Relaxed structures from a DFT study of the aqueous cleavage of the In-O bond of In(OH)2(H2O)-OIn(OH)2(H2O) (a cluster model of In2O3) by NH3; 3 further explicit waters

They can include metastable forms and fragments. Learned potentials proposed many of the starting structures.

The reactants' complex (17 H, 2 In, 1 N and 10 O atoms, singlet), relaxed in B3LYP-D4 in a continuum of water:
30
pbc="F F F"
O -3.716 -1.359 -0.513
In -1.981 -0.541 0.275
O -2.027 1.287 1.29
O -1.546 -1.815 1.934
O -0.202 -1.277 -0.669
In 1.801 -1.019 0.09
O 2.341 0.146 -1.623
O 3.09 -2.636 -0.113
O 2.099 0.603 1.375
N 0.315 2.515 0.576
O 0.977 -2.159 1.913
O -2.076 0.86 -1.606
O 0.374 1.74 -2.191
H -3.978 -2.12 0.027
H -1.992 1.112 2.243
H 1.136 -3.112 1.832
H 0.467 3.465 0.924
H 2.561 -0.44 -2.362
H 3.667 -2.482 -0.877
H 1.913 0.334 2.287
H -0.199 -1.013 -1.602
H 0.348 2.5 -0.458
H 1.057 1.853 0.94
H -0.625 2.143 0.888
H -0.049 -2.042 1.97
H -1.865 -1.421 2.76
H -2.431 0.385 -2.373
H -1.17 1.18 -1.882
H 0.553 2.21 -3.018
H 1.156 1.102 -2.038

The products' complex (17 H, 2 In, 1 N and 10 O atoms, singlet), relaxed in B3LYP-D4 in a continuum of water:
30
pbc="F F F"
O 1.512 2.918 2.817
In 1.019 1.277 1.639
O 2.394 0.838 0.092
O 1.703 -0.46 2.678
O -1.009 0.676 1.801
In -0.761 -0.733 -1.707
O -0.796 -2.205 -3.154
O 1.388 -1.128 -1.187
O -1.232 -1.365 0.336
N -3.016 -0.434 -1.909
O -0.312 1.284 -1.994
O 0.1 2.779 0.085
O 1.081 -2.5 1.176
H 2.042 2.619 3.571
H 2.462 1.603 -0.498
H 1.355 -1.759 1.816
H -3.281 -0.117 -2.846
H 0.095 -2.566 -3.27
H 1.811 -0.306 -0.725
H -0.498 -1.934 0.686
H -1.586 1.381 1.471
H -3.522 -1.307 -1.732
H -1.2 -0.518 0.95
H -3.369 0.26 -1.244
H -0.977 1.693 -2.568
H 1.237 -0.536 3.523
H -0.076 2.229 -0.754
H 0.735 3.464 -0.177
H 1.294 -3.343 1.602
H 1.407 -1.811 -0.476

An intermediate (17 H, 2 In, 1 N and 10 O atoms, singlet), relaxed in B3LYP-D4 in a continuum of water:
30
pbc="F F F"
O 1.033 3.376 2.281
In 1.004 1.535 1.331
O 2.675 0.5 0.572
O 0.67 0.198 2.967
O -0.782 0.782 0.407
In -0.652 -0.535 -1.339
O -0.752 -2.046 -2.794
O 1.281 -1.427 -0.486
O -1.727 -1.989 0.169
N -2.73 0.193 -1.941
O 0.373 1.029 -2.363
O 1.152 2.738 -0.64
O 0.247 -2.163 1.965
H 0.902 3.237 3.231
H 3.136 1.047 -0.082
H 0.428 -1.27 2.423
H -2.971 -0.091 -2.894
H 0.068 -2.561 -2.781
H 1.898 -0.686 -0.162
H -1.877 -2.854 -0.246
H -1.357 0.387 1.079
H -3.459 -0.175 -1.324
H -1.092 -2.155 0.92
H -2.794 1.214 -1.905
H 1.102 0.678 -2.896
H 1.415 0.225 3.586
H 0.529 3.48 -0.667
H 0.855 2.083 -1.384
H 0.388 -2.857 2.624
H 1.04 -1.892 0.349
